Relaxed structures: Fddd TiSi2(111) on P3221 SiO2(01-11)

3 cells of TiSi2(111) on 2 of SiO2(01-11), with [2-1-1] along [1-213]; the film is strained by +3.6% and −4.6% in the plane and +0.4% along its normal. The learned potential PET-MAD placed the film on the substrate, for up to three pairs of terminations. DFT then relaxed up to 6 Å on each side of the interface, with the rest of the substrate held and the rest of the film rigid, and the same atoms of each slab alone.

The strained slab of Fddd TiSi2(111) alone (48 Si and 24 Ti atoms), relaxed in r2SCAN+rVV10:
72
Lattice="-2.437 6.8404 0 -9.748 0 0 0 0 28" pbc="T T F"
Si -4.095 2.218 7.022
Si -8.156 4.498 7.022
Si -2.47 6.779 7.022
Si -7.657 0.856 7.603
Si -1.971 3.136 7.603
Si -6.032 5.417 7.603
Ti -2.255 0.619 7.985
Ti -6.316 2.899 7.985
Ti -10.378 5.179 7.985
Ti -5.439 0.132 8.741
Ti -9.501 2.412 8.741
Ti -3.815 4.692 8.741
Si -3.993 2.192 9.368
Si -8.055 4.472 9.368
Si -12.116 6.752 9.368
Si -7.128 1.765 10.131
Si -1.441 4.045 10.131
Si -5.503 6.325 10.131
Si -1.674 1.622 10.385
Si -5.736 3.902 10.385
Si -9.797 6.182 10.385
Si -4.855 1.149 11.369
Si -8.917 3.43 11.369
Si -3.231 5.71 11.369
Ti -9.032 0.933 11.674
Ti -3.345 3.214 11.674
Ti -7.407 5.494 11.674
Ti -2.461 0.544 12.599
Ti -6.522 2.824 12.599
Ti -10.584 5.104 12.599
Si -6.657 0.321 12.939
Si -0.971 2.601 12.939
Si -5.033 4.881 12.939
Si -4.124 2.159 13.883
Si -8.186 4.439 13.883
Si -2.499 6.719 13.883
Si -8.448 1.994 14.117
Si -2.762 4.274 14.117
Si -6.823 6.554 14.117
Si -1.852 1.553 15.059
Si -5.913 3.833 15.059
Si -9.975 6.113 15.059
Ti -6.05 1.332 15.399
Ti -10.112 3.612 15.399
Ti -4.426 5.892 15.399
Ti -9.211 0.938 16.302
Ti -3.525 3.218 16.302
Ti -7.586 5.498 16.302
Si -3.631 0.734 16.625
Si -7.693 3.014 16.625
Si -2.006 5.294 16.625
Si -6.839 0.251 17.611
Si -1.153 2.531 17.611
Si -5.215 4.811 17.611
Si -1.384 0.087 17.844
Si -5.446 2.367 17.844
Si -9.508 4.647 17.844
Si -8.622 1.95 18.598
Si -2.936 4.23 18.598
Si -6.997 6.51 18.598
Ti -3.065 1.706 19.211
Ti -7.127 3.986 19.211
Ti -11.189 6.266 19.211
Ti -6.257 1.29 20.005
Ti -10.319 3.57 20.005
Ti -4.632 5.85 20.005
Si -0.821 1.052 20.349
Si -4.882 3.332 20.349
Si -8.944 5.612 20.349
Si -8.471 2.03 20.947
Si -2.784 4.311 20.947
Si -6.846 6.591 20.947
